Relaxed structures from a DFT study of the Si-terminated fluorite CoSi2(111) / 3.3 Cl atoms per nm² / Si-terminated fluorite CoSi2(111) junction

They can include metastable forms and reference structures, such as a clean host or a free molecule. Learned potentials proposed many of the starting structures, and made any amorphous part.

One of the parted halves (ClCo20Si40), relaxed in r2SCAN with the first 30 atoms held:
61
Lattice="6.5102 0 0 -3.2551 9.3966 0 0 0 38" pbc="T T F"
Si 5.446 1.723 25.015
Si 2.191 3.602 25.015
Si -1.064 5.481 25.015
Si 2.191 7.361 25.015
Si -1.064 9.24 25.015
Co 3.276 1.723 25.782
Co 0.021 3.602 25.782
Co 3.276 5.481 25.782
Co 0.021 7.361 25.782
Co 3.276 9.24 25.782
Si 1.106 1.723 26.549
Si 4.361 3.602 26.549
Si 1.106 5.481 26.549
Si -2.149 7.361 26.549
Si 1.106 9.24 26.549
Si 3.276 1.723 28.084
Si 0.021 3.602 28.084
Si 3.276 5.481 28.084
Si 0.021 7.361 28.084
Si 3.276 9.24 28.084
Co 1.106 1.723 28.851
Co 4.361 3.602 28.851
Co 1.106 5.481 28.851
Co -2.149 7.361 28.851
Co 1.106 9.24 28.851
Si 5.446 1.723 29.618
Si 2.191 3.602 29.618
Si -1.064 5.481 29.618
Si 2.191 7.361 29.618
Si -1.064 9.24 29.618
Cl -0.031 7.354 16.892
Si 3.284 1.721 19.044
Si 0.029 3.595 19.044
Si 0.033 7.356 18.975
Si 3.272 5.467 19.072
Si 3.272 9.246 19.072
Co 1.114 1.724 19.674
Co 4.369 3.595 19.675
Co 1.112 5.466 19.718
Co -2.156 7.357 19.712
Co 1.113 9.249 19.719
Si 5.457 1.732 20.431
Si 2.201 3.588 20.432
Si -1.058 5.481 20.397
Si 2.179 7.358 20.404
Si -1.058 9.235 20.397
Si 1.107 1.719 21.964
Si 4.362 3.598 21.964
Si 1.106 5.476 21.984
Si -2.146 7.357 21.979
Si 1.106 9.237 21.985
Co 5.452 1.723 22.724
Co 2.197 3.594 22.724
Co -1.066 5.48 22.71
Co 2.188 7.357 22.712
Co -1.066 9.234 22.71
Si 3.279 1.715 23.47
Si 0.024 3.603 23.47
Si 3.277 5.478 23.468
Si 0.02 7.357 23.483
Si 3.277 9.236 23.468

One of the parted halves (Cl2Co19Si39), relaxed in r2SCAN with the first 30 atoms held:
60
Lattice="6.5102 0 0 -3.2551 9.3966 0 0 0 38" pbc="T T F"
Si 2.17 0 6.5
Si 5.425 1.879 6.5
Si 2.17 3.759 6.5
Si -1.085 5.638 6.5
Si 2.17 7.517 6.5
Co 0 0 7.267
Co 3.255 1.879 7.267
Co 0 3.759 7.267
Co 3.255 5.638 7.267
Co 0 7.517 7.267
Si 4.34 0 8.034
Si 1.085 1.879 8.034
Si 4.34 3.759 8.034
Si 1.085 5.638 8.034
Si -2.17 7.517 8.034
Si 0 0 9.569
Si 3.255 1.879 9.569
Si 0 3.759 9.569
Si 3.255 5.638 9.569
Si 0 7.517 9.569
Co 4.34 0 10.336
Co 1.085 1.879 10.336
Co 4.34 3.759 10.336
Co 1.085 5.638 10.336
Co -2.17 7.517 10.336
Si 2.17 0 11.103
Si 5.425 1.879 11.103
Si 2.17 3.759 11.103
Si -1.085 5.638 11.103
Si 2.17 7.517 11.103
Si 4.342 0.006 12.634
Si 1.051 1.886 12.615
Si 4.34 3.771 12.635
Si 1.089 5.617 12.643
Si -2.156 7.533 12.648
Co 2.179 0.044 13.418
Co 5.404 1.887 13.42
Co 2.164 3.721 13.426
Co -1.079 5.649 13.42
Co 2.167 7.516 13.388
Si -0.002 0.009 14.123
Si 3.242 5.629 14.12
Si 3.274 1.891 14.214
Si -0.025 3.759 14.179
Si -0.005 7.535 14.158
Si 2.188 0.014 15.693
Si 5.364 1.895 15.694
Si 2.102 3.794 15.678
Si -1.054 5.649 15.723
Si 2.224 7.568 15.654
Co 0.032 0.085 16.395
Co 3.249 5.639 16.383
Co -0.054 3.715 16.48
Co 0.016 7.56 16.453
Si 4.22 3.72 17.033
Si -2.203 7.509 17.047
Si 1.12 5.711 17.096
Si 1.195 9.283 17.105
Cl 0.469 4.398 18.698
Cl 3.772 2.866 18.876

One of the parted halves (Co20Si39), relaxed in r2SCAN with the first 30 atoms held:
59
Lattice="6.5102 0 0 -3.2551 9.3966 0 0 0 38" pbc="T T F"
Si 5.446 1.723 25.015
Si 2.191 3.602 25.015
Si -1.064 5.481 25.015
Si 2.191 7.361 25.015
Si -1.064 9.24 25.015
Co 3.276 1.723 25.782
Co 0.021 3.602 25.782
Co 3.276 5.481 25.782
Co 0.021 7.361 25.782
Co 3.276 9.24 25.782
Si 1.106 1.723 26.549
Si 4.361 3.602 26.549
Si 1.106 5.481 26.549
Si -2.149 7.361 26.549
Si 1.106 9.24 26.549
Si 3.276 1.723 28.084
Si 0.021 3.602 28.084
Si 3.276 5.481 28.084
Si 0.021 7.361 28.084
Si 3.276 9.24 28.084
Co 1.106 1.723 28.851
Co 4.361 3.602 28.851
Co 1.106 5.481 28.851
Co -2.149 7.361 28.851
Co 1.106 9.24 28.851
Si 5.446 1.723 29.618
Si 2.191 3.602 29.618
Si -1.064 5.481 29.618
Si 2.191 7.361 29.618
Si -1.064 9.24 29.618
Si 3.291 1.729 19.09
Si 3.295 5.477 19.093
Si 0.011 7.334 19.075
Si 3.265 9.264 19.075
Co 1.089 1.804 19.705
Co 4.496 3.601 19.706
Co 1.095 5.404 19.705
Co -2.173 7.391 19.688
Co 1.079 9.213 19.682
Si 5.447 1.689 20.436
Si 2.3 3.603 20.4
Si -1.06 5.515 20.433
Si 2.154 7.312 20.398
Si -1.102 9.293 20.399
Si 1.1 1.726 21.975
Si 4.375 3.601 21.97
Si 1.102 5.478 21.975
Si -2.152 7.357 21.963
Si 1.103 9.242 21.96
Co 5.44 1.719 22.73
Co 2.202 3.601 22.702
Co -1.069 5.484 22.73
Co 2.186 7.359 22.701
Co -1.069 9.243 22.701
Si 3.267 1.72 23.468
Si 0.031 3.602 23.488
Si 3.266 5.484 23.467
Si 0.018 7.369 23.471
Si 3.274 9.232 23.47
